Relaxed structures from a DFT study of the etch step *NH2 + *NH → *N + NH3(g) (NH3 forming from NH2 and a neighbouring NH; once the site has reacted with 3 HF) on bare TiN(100)

They can include metastable forms and reference structures, such as a clean host or a free molecule. Learned potentials proposed many of the starting structures, and made any amorphous part.

A slab (F3N51Ti52), relaxed in r2SCAN+rVV10 with the first 52 atoms held:
106
Lattice="10.77 0 0 0 10.77 0 0 0 22.5" pbc="T T F"
N 0 0 6
Ti 2.07 0.41 6
N 4.14 0.83 6
Ti 6.21 1.24 6
N 8.28 1.66 6
Ti 10.36 2.07 6
N 1.66 2.49 6
Ti 3.73 2.9 6
N 5.8 3.31 6
Ti 7.87 3.73 6
N 9.94 4.14 6
Ti 1.24 4.56 6
N 3.31 4.97 6
Ti 5.38 5.38 6
N 7.46 5.8 6
Ti 9.53 6.21 6
N 0.83 6.63 6
Ti 2.9 7.04 6
N 4.97 7.46 6
Ti 7.04 7.87 6
N 9.11 8.28 6
Ti 0.41 8.7 6
N 2.49 9.11 6
Ti 4.56 9.53 6
N 6.63 9.94 6
Ti 8.7 10.36 6
Ti 0 0 8.11
N 2.07 0.41 8.11
Ti 4.14 0.83 8.11
N 6.21 1.24 8.11
Ti 8.28 1.66 8.11
N 10.36 2.07 8.11
Ti 1.66 2.49 8.11
N 3.73 2.9 8.11
Ti 5.8 3.31 8.11
N 7.87 3.73 8.11
Ti 9.94 4.14 8.11
N 1.24 4.56 8.11
Ti 3.31 4.97 8.11
N 5.38 5.38 8.11
Ti 7.46 5.8 8.11
N 9.53 6.21 8.11
Ti 0.83 6.63 8.11
N 2.9 7.04 8.11
Ti 4.97 7.46 8.11
N 7.04 7.87 8.11
Ti 9.11 8.28 8.11
N 0.41 8.7 8.11
Ti 2.49 9.11 8.11
N 4.56 9.53 8.11
Ti 6.63 9.94 8.11
N 8.7 10.36 8.11
Ti 0.394 8.712 10.094
Ti 2.038 0.391 10.233
N 4.137 0.829 10.235
Ti 6.217 1.246 10.21
N 8.285 1.65 10.236
Ti 10.358 2.05 10.208
N 1.659 2.48 10.232
Ti 3.731 2.902 10.211
N 5.799 3.315 10.227
Ti 7.868 3.731 10.211
N 9.939 4.14 10.235
Ti 1.242 4.549 10.222
N 3.312 4.973 10.233
Ti 5.383 5.385 10.209
N 7.458 5.801 10.234
Ti 9.533 6.255 10.234
Ti 2.882 7.052 10.248
N 4.974 7.457 10.234
Ti 7.055 7.875 10.211
Ti 4.56 9.528 10.225
N 6.637 9.946 10.236
Ti 8.744 10.327 10.235
N 0.826 6.639 10.262
N 9.123 8.286 10.31
N 2.472 9.109 10.261
N 0.004 10.757 10.309
Ti 4.162 0.872 12.224
Ti 8.234 1.677 12.225
Ti 1.687 2.518 12.226
Ti 5.794 3.32 12.225
Ti 9.916 4.11 12.221
Ti 3.348 4.963 12.231
Ti 7.446 5.753 12.226
Ti 4.99 7.434 12.23
Ti 6.584 9.973 12.227
N 2.078 0.4 12.348
Ti 0.854 6.425 12.258
Ti 2.683 9.158 12.257
N 8.7 10.356 12.342
N 6.212 1.256 12.382
N 10.34 2.093 12.397
N 3.734 2.903 12.383
N 7.859 3.73 12.384
N 1.249 4.537 12.407
N 5.381 5.38 12.387
N 9.541 6.212 12.352
N 2.863 7.065 12.416
N 7.014 7.862 12.396
F 0.465 8.663 12.362
N 4.571 9.543 12.41
Ti 10.722 0.218 12.533
Ti 8.888 8.256 12.534
F 9.224 8.235 14.309
F 0.091 10.683 14.309

A slab (F3N51Ti52), relaxed in r2SCAN+rVV10 with the first 52 atoms held:
106
Lattice="10.77 0 0 0 10.77 0 0 0 22.5" pbc="T T F"
N 0 0 6
Ti 2.071 0.414 6
N 4.142 0.828 6
Ti 6.213 1.243 6
N 8.285 1.657 6
Ti 10.356 2.071 6
N 1.657 2.485 6
Ti 3.728 2.9 6
N 5.799 3.314 6
Ti 7.87 3.728 6
N 9.941 4.142 6
Ti 1.243 4.557 6
N 3.314 4.971 6
Ti 5.385 5.385 6
N 7.456 5.799 6
Ti 9.527 6.213 6
N 0.828 6.628 6
Ti 2.9 7.042 6
N 4.971 7.456 6
Ti 7.042 7.87 6
N 9.113 8.285 6
Ti 0.414 8.699 6
N 2.485 9.113 6
Ti 4.557 9.527 6
N 6.628 9.941 6
Ti 8.699 10.356 6
Ti 0 0 8.112
N 2.071 0.414 8.112
Ti 4.142 0.828 8.112
N 6.213 1.243 8.112
Ti 8.285 1.657 8.112
N 10.356 2.071 8.112
Ti 1.657 2.485 8.112
N 3.728 2.9 8.112
Ti 5.799 3.314 8.112
N 7.87 3.728 8.112
Ti 9.941 4.142 8.112
N 1.243 4.557 8.112
Ti 3.314 4.971 8.112
N 5.385 5.385 8.112
Ti 7.456 5.799 8.112
N 9.527 6.213 8.112
Ti 0.828 6.628 8.112
N 2.9 7.042 8.112
Ti 4.971 7.456 8.112
N 7.042 7.87 8.112
Ti 9.113 8.285 8.112
N 0.414 8.699 8.112
Ti 2.485 9.113 8.112
N 4.557 9.527 8.112
Ti 6.628 9.941 8.112
N 8.699 10.356 8.112
Ti 2.092 0.403 10.227
Ti 6.182 1.246 10.212
N 8.279 1.654 10.24
Ti 10.359 2.069 10.214
N 1.655 2.492 10.242
Ti 3.736 2.868 10.213
N 5.797 3.314 10.234
Ti 7.864 3.731 10.218
N 9.941 4.147 10.238
Ti 1.241 4.592 10.217
N 3.313 4.966 10.238
Ti 5.379 5.376 10.217
N 7.46 5.799 10.239
Ti 9.546 6.245 10.224
Ti 2.867 7.047 10.221
N 4.975 7.462 10.244
Ti 7.081 7.872 10.213
Ti 0.385 8.659 10.186
N 2.483 9.109 10.249
Ti 4.557 9.559 10.205
N 6.631 9.942 10.235
Ti 8.708 10.334 10.221
N 0.006 10.765 10.249
N 4.138 0.825 10.272
N 0.825 6.632 10.28
N 9.117 8.285 10.279
Ti 10.731 0.139 12.234
Ti 8.271 1.67 12.224
Ti 1.674 2.482 12.23
Ti 5.794 3.31 12.231
Ti 9.921 4.118 12.225
Ti 3.338 4.989 12.224
Ti 7.45 5.769 12.227
Ti 4.991 7.432 12.219
Ti 2.63 9.133 12.235
Ti 6.614 9.971 12.224
N 6.222 1.251 12.341
N 3.725 2.912 12.345
N 9.529 6.214 12.341
N 4.568 9.522 12.347
N 2.03 0.366 12.379
N 10.348 2.081 12.384
N 7.862 3.724 12.373
N 1.25 4.544 12.357
N 5.386 5.381 12.383
N 2.901 7.064 12.35
N 7.031 7.865 12.357
N 8.716 10.363 12.35
Ti 4.136 0.848 12.543
Ti 0.848 6.482 12.526
Ti 8.968 8.256 12.528
F 0.861 6.76 14.3
F 9.222 8.365 14.302
F 4.151 0.846 14.352
